Relaxed structures from a DFT study of the reaction PH* → P* + H* (decomposition of an adsorbed fragment; the group's H moves to a surface Si atom that is bonded to its site) bridging neighbouring atoms of two dimers in one row (Si and Si) on otherwise clean Si(001)-2×1

They can include metastable forms and reference structures, such as a clean host or a free molecule. Learned potentials proposed many of the starting structures, and made any amorphous part.

A slab (H33PSi112), relaxed in r2SCAN+rVV10 with the first 64 atoms held:
146
Lattice="15.3748 0 0 0 15.3748 0 0 0 25" pbc="T T F"
H 1.922 0.789 6
H 5.766 0.789 6
H 9.609 0.789 6
H 13.453 0.789 6
H 1.922 3.055 6
H 5.766 3.055 6
H 9.609 3.055 6
H 13.453 3.055 6
H 1.922 4.633 6
H 5.766 4.633 6
H 9.609 4.633 6
H 13.453 4.633 6
H 1.922 6.899 6
H 5.766 6.899 6
H 9.609 6.899 6
H 13.453 6.899 6
H 1.922 8.476 6
H 5.766 8.476 6
H 9.609 8.476 6
H 13.453 8.476 6
H 1.922 10.742 6
H 5.766 10.742 6
H 9.609 10.742 6
H 13.453 10.742 6
H 1.922 12.32 6
H 5.766 12.32 6
H 9.609 12.32 6
H 13.453 12.32 6
H 1.922 14.586 6
H 5.766 14.586 6
H 9.609 14.586 6
H 13.453 14.586 6
Si 1.922 1.922 6.968
Si 5.766 1.922 6.968
Si 9.609 1.922 6.968
Si 13.453 1.922 6.968
Si 1.922 5.766 6.968
Si 5.766 5.766 6.968
Si 9.609 5.766 6.968
Si 13.453 5.766 6.968
Si 1.922 9.609 6.968
Si 5.766 9.609 6.968
Si 9.609 9.609 6.968
Si 13.453 9.609 6.968
Si 1.922 13.453 6.968
Si 5.766 13.453 6.968
Si 9.609 13.453 6.968
Si 13.453 13.453 6.968
Si 0 1.922 8.327
Si 3.844 1.922 8.327
Si 7.687 1.922 8.327
Si 11.531 1.922 8.327
Si 0 5.766 8.327
Si 3.844 5.766 8.327
Si 7.687 5.766 8.327
Si 11.531 5.766 8.327
Si 0 9.609 8.327
Si 3.844 9.609 8.327
Si 7.687 9.609 8.327
Si 11.531 9.609 8.327
Si 0 13.453 8.327
Si 3.844 13.453 8.327
Si 7.687 13.453 8.327
Si 11.531 13.453 8.327
Si 3.898 0 9.689
Si 15.368 0.003 9.681
Si 3.874 3.849 9.691
Si 7.628 3.846 9.691
Si 11.544 3.847 9.698
Si 15.322 3.843 9.676
Si 0 7.683 9.675
Si 3.877 7.677 9.661
Si 7.671 7.692 9.689
Si 11.605 7.689 9.682
Si 3.828 11.542 9.665
Si 7.625 11.529 9.682
Si 11.554 11.531 9.688
Si 15.321 11.534 9.673
Si 7.66 15.366 9.699
Si 11.582 15.366 9.7
Si 1.902 3.846 10.935
Si 9.572 3.85 10.971
Si 1.949 7.696 10.957
Si 9.652 7.662 10.95
Si 1.883 11.536 10.954
Si 9.582 11.504 10.953
Si 9.622 15.348 10.981
Si 1.947 15.368 10.959
Si 13.491 0.009 11.131
Si 13.438 3.843 11.133
Si 5.755 7.66 11.089
Si 13.506 7.676 11.119
Si 13.443 11.538 11.127
Si 5.707 11.566 11.088
Si 5.785 0.007 11.157
Si 5.755 3.865 11.163
Si 1.92 1.93 12.262
Si 9.599 1.911 12.29
Si 1.93 5.761 12.264
Si 9.602 5.773 12.32
Si 1.944 9.614 12.276
Si 9.716 9.586 12.287
Si 9.589 13.389 12.327
Si 1.932 13.454 12.283
Si 5.594 9.612 12.395
Si 13.476 1.926 12.546
Si 13.49 5.761 12.535
Si 13.555 9.604 12.501
Si 13.517 13.465 12.53
Si 5.755 1.938 12.564
Si 5.777 5.799 12.581
Si 5.691 13.447 12.557
Si 7.645 9.632 13.485
Si 3.724 1.822 13.806
Si 11.438 1.846 13.785
Si 0.122 2.028 13.807
Si 7.78 2.08 13.829
Si 0.13 5.663 13.804
Si 3.737 5.881 13.808
Si 11.474 5.885 13.786
Si 11.575 9.455 13.774
Si 3.698 9.585 13.821
Si 0.149 9.738 13.819
Si 0.132 13.323 13.83
Si 7.708 13.386 13.837
Si 3.683 13.487 13.826
Si 11.497 13.58 13.783
Si 7.814 5.828 13.869
Si 2.848 3.853 14.541
Si 10.569 3.883 14.535
Si 1.016 7.701 14.52
Si 10.859 11.5 14.541
Si 0.999 15.362 14.527
Si 8.663 0.038 14.571
Si 8.74 7.859 14.818
Si 8.539 11.392 14.838
Si 3.089 11.534 15.013
Si 10.899 0.013 15.203
Si 8.356 3.924 15.239
Si 3.235 7.713 15.224
Si 3.216 15.362 15.225
Si 0.624 3.847 15.267
Si 11.064 7.694 15.283
Si 0.655 11.527 15.309
P 7.547 9.566 15.76
H 3.747 11.527 16.355

A slab (H36PSi112, net moment 1 μB), relaxed in r2SCAN+rVV10 with the first 64 atoms held:
149
Lattice="15.3748 0 0 0 15.3748 0 0 0 25" pbc="T T F"
H 1.922 0.789 6
H 5.766 0.789 6
H 9.609 0.789 6
H 13.453 0.789 6
H 1.922 3.055 6
H 5.766 3.055 6
H 9.609 3.055 6
H 13.453 3.055 6
H 1.922 4.633 6
H 5.766 4.633 6
H 9.609 4.633 6
H 13.453 4.633 6
H 1.922 6.899 6
H 5.766 6.899 6
H 9.609 6.899 6
H 13.453 6.899 6
H 1.922 8.476 6
H 5.766 8.476 6
H 9.609 8.476 6
H 13.453 8.476 6
H 1.922 10.742 6
H 5.766 10.742 6
H 9.609 10.742 6
H 13.453 10.742 6
H 1.922 12.32 6
H 5.766 12.32 6
H 9.609 12.32 6
H 13.453 12.32 6
H 1.922 14.586 6
H 5.766 14.586 6
H 9.609 14.586 6
H 13.453 14.586 6
Si 1.922 1.922 6.968
Si 5.766 1.922 6.968
Si 9.609 1.922 6.968
Si 13.453 1.922 6.968
Si 1.922 5.766 6.968
Si 5.766 5.766 6.968
Si 9.609 5.766 6.968
Si 13.453 5.766 6.968
Si 1.922 9.609 6.968
Si 5.766 9.609 6.968
Si 9.609 9.609 6.968
Si 13.453 9.609 6.968
Si 1.922 13.453 6.968
Si 5.766 13.453 6.968
Si 9.609 13.453 6.968
Si 13.453 13.453 6.968
Si 0 1.922 8.327
Si 3.844 1.922 8.327
Si 7.687 1.922 8.327
Si 11.531 1.922 8.327
Si 0 5.766 8.327
Si 3.844 5.766 8.327
Si 7.687 5.766 8.327
Si 11.531 5.766 8.327
Si 0 9.609 8.327
Si 3.844 9.609 8.327
Si 7.687 9.609 8.327
Si 11.531 9.609 8.327
Si 0 13.453 8.327
Si 3.844 13.453 8.327
Si 7.687 13.453 8.327
Si 11.531 13.453 8.327
Si 15.351 0.003 9.689
Si 3.874 3.846 9.698
Si 7.646 3.847 9.703
Si 11.537 3.849 9.704
Si 15.32 3.841 9.679
Si 3.874 7.677 9.662
Si 7.663 7.689 9.675
Si 11.581 7.687 9.682
Si 15.362 7.683 9.676
Si 3.856 11.541 9.656
Si 7.646 11.528 9.679
Si 11.563 11.53 9.677
Si 15.331 11.535 9.665
Si 3.901 15.372 9.692
Si 7.67 15.373 9.698
Si 11.558 15.37 9.707
Si 1.896 3.841 10.944
Si 9.621 7.683 10.949
Si 1.906 11.537 10.924
Si 9.605 11.542 10.948
Si 1.941 -0.001 10.955
Si 9.584 3.856 11.011
Si 1.94 7.687 10.954
Si 9.606 15.366 11.009
Si 13.468 0.012 11.141
Si 13.437 3.828 11.134
Si 5.758 7.647 11.083
Si 13.484 7.67 11.114
Si 13.456 11.549 11.111
Si 5.731 11.564 11.086
Si 5.794 0.002 11.153
Si 5.759 3.844 11.165
Si 1.973 9.623 12.247
Si 9.735 9.614 12.242
Si 1.922 1.924 12.282
Si 9.606 1.924 12.337
Si 1.93 5.761 12.276
Si 9.598 5.807 12.321
Si 1.952 13.443 12.257
Si 9.613 13.419 12.32
Si 5.647 9.602 12.383
Si 13.489 5.752 12.526
Si 13.523 9.609 12.472
Si 13.444 13.459 12.531
Si 5.782 1.916 12.574
Si 13.446 1.925 12.57
Si 5.781 5.782 12.569
Si 5.748 13.441 12.553
Si 7.699 9.607 13.483
Si 0.144 9.644 13.745
Si 11.539 9.615 13.737
Si 3.746 1.818 13.807
Si 11.426 1.828 13.841
Si 0.105 2.036 13.818
Si 7.796 2.012 13.846
Si 0.119 5.637 13.819
Si 11.469 5.773 13.762
Si 3.749 5.861 13.804
Si 3.734 9.552 13.791
Si 0.11 13.413 13.753
Si 7.762 13.37 13.84
Si 3.72 13.509 13.793
Si 11.43 13.52 13.8
Si 7.798 5.758 13.867
Si 1.033 0.03 14.54
Si 1.055 7.643 14.526
Si 2.864 3.839 14.551
Si 10.581 3.828 14.669
Si 8.665 15.371 14.654
Si 8.559 7.812 14.828
Si 8.598 11.374 14.858
Si 10.93 7.715 14.958
Si 0.804 11.53 14.998
Si 3.209 11.529 14.968
Si 10.969 11.529 14.952
Si 3.268 7.701 15.226
Si 10.923 15.344 15.236
Si 3.246 15.355 15.23
Si 0.638 3.836 15.283
Si 8.323 3.879 15.255
P 7.497 9.604 15.765
H 11.369 7.742 16.383
H 0.233 11.515 16.375
H 3.716 11.521 16.372
H 11.401 11.472 16.38

A slab (H33PSi112), relaxed in r2SCAN+rVV10 with the first 64 atoms held:
146
Lattice="15.3748 0 0 0 15.3748 0 0 0 25" pbc="T T F"
H 1.922 0.789 6
H 5.766 0.789 6
H 9.609 0.789 6
H 13.453 0.789 6
H 1.922 3.055 6
H 5.766 3.055 6
H 9.609 3.055 6
H 13.453 3.055 6
H 1.922 4.633 6
H 5.766 4.633 6
H 9.609 4.633 6
H 13.453 4.633 6
H 1.922 6.899 6
H 5.766 6.899 6
H 9.609 6.899 6
H 13.453 6.899 6
H 1.922 8.476 6
H 5.766 8.476 6
H 9.609 8.476 6
H 13.453 8.476 6
H 1.922 10.742 6
H 5.766 10.742 6
H 9.609 10.742 6
H 13.453 10.742 6
H 1.922 12.32 6
H 5.766 12.32 6
H 9.609 12.32 6
H 13.453 12.32 6
H 1.922 14.586 6
H 5.766 14.586 6
H 9.609 14.586 6
H 13.453 14.586 6
Si 1.922 1.922 6.968
Si 5.766 1.922 6.968
Si 9.609 1.922 6.968
Si 13.453 1.922 6.968
Si 1.922 5.766 6.968
Si 5.766 5.766 6.968
Si 9.609 5.766 6.968
Si 13.453 5.766 6.968
Si 1.922 9.609 6.968
Si 5.766 9.609 6.968
Si 9.609 9.609 6.968
Si 13.453 9.609 6.968
Si 1.922 13.453 6.968
Si 5.766 13.453 6.968
Si 9.609 13.453 6.968
Si 13.453 13.453 6.968
Si 0 1.922 8.327
Si 3.844 1.922 8.327
Si 7.687 1.922 8.327
Si 11.531 1.922 8.327
Si 0 5.766 8.327
Si 3.844 5.766 8.327
Si 7.687 5.766 8.327
Si 11.531 5.766 8.327
Si 0 9.609 8.327
Si 3.844 9.609 8.327
Si 7.687 9.609 8.327
Si 11.531 9.609 8.327
Si 0 13.453 8.327
Si 3.844 13.453 8.327
Si 7.687 13.453 8.327
Si 11.531 13.453 8.327
Si 15.358 0.002 9.685
Si 3.875 3.848 9.698
Si 7.634 3.847 9.692
Si 11.537 3.848 9.699
Si 15.316 3.843 9.68
Si 3.88 7.677 9.662
Si 7.675 7.687 9.68
Si 11.589 7.686 9.681
Si 15.363 7.684 9.679
Si 3.848 11.541 9.662
Si 7.645 11.529 9.683
Si 11.553 11.532 9.684
Si 15.32 11.533 9.674
Si 3.905 15.373 9.692
Si 7.667 15.372 9.69
Si 11.568 15.369 9.698
Si 1.895 3.846 10.941
Si 1.897 11.534 10.936
Si 1.946 -0.001 10.954
Si 9.572 3.864 10.981
Si 1.945 7.688 10.953
Si 9.638 7.673 10.953
Si 9.598 11.517 10.966
Si 9.612 15.357 10.985
Si 13.476 0.013 11.131
Si 13.432 3.843 11.138
Si 5.764 7.65 11.082
Si 13.488 7.671 11.121
Si 13.441 11.534 11.126
Si 5.728 11.563 11.087
Si 5.799 0.006 11.153
Si 5.76 3.862 11.168
Si 1.925 1.928 12.274
Si 9.602 1.924 12.285
Si 1.93 5.763 12.276
Si 9.6 5.787 12.326
Si 1.968 9.62 12.262
Si 9.742 9.59 12.277
Si 1.958 13.444 12.267
Si 9.613 13.416 12.322
Si 5.652 9.601 12.384
Si 13.464 5.76 12.546
Si 13.478 9.597 12.502
Si 13.448 13.465 12.523
Si 5.78 1.931 12.565
Si 13.456 1.927 12.553
Si 5.8 5.798 12.587
Si 5.752 13.445 12.553
Si 7.699 9.597 13.484
Si 3.746 1.826 13.804
Si 11.423 1.845 13.8
Si 0.11 2.04 13.813
Si 7.8 2.057 13.833
Si 0.113 5.648 13.813
Si 3.754 5.876 13.805
Si 11.455 5.895 13.81
Si 3.741 9.548 13.793
Si 11.513 9.487 13.806
Si 0.115 9.636 13.752
Si 0.101 13.419 13.762
Si 3.729 13.516 13.8
Si 11.444 13.531 13.801
Si 7.826 5.817 13.894
Si 7.761 13.353 13.855
Si 1.038 0.033 14.537
Si 2.863 3.852 14.542
Si 10.558 3.883 14.545
Si 1.052 7.65 14.534
Si 8.699 0.017 14.571
Si 8.754 7.838 14.849
Si 8.631 11.36 14.847
Si 0.825 11.525 14.94
Si 10.97 11.501 14.86
Si 3.225 11.529 14.967
Si 10.92 0.003 15.208
Si 3.268 7.706 15.237
Si 3.253 15.365 15.233
Si 0.638 3.845 15.272
Si 8.345 3.903 15.25
Si 11.074 7.701 15.312
P 7.557 9.575 15.749
H 3.718 11.522 16.374
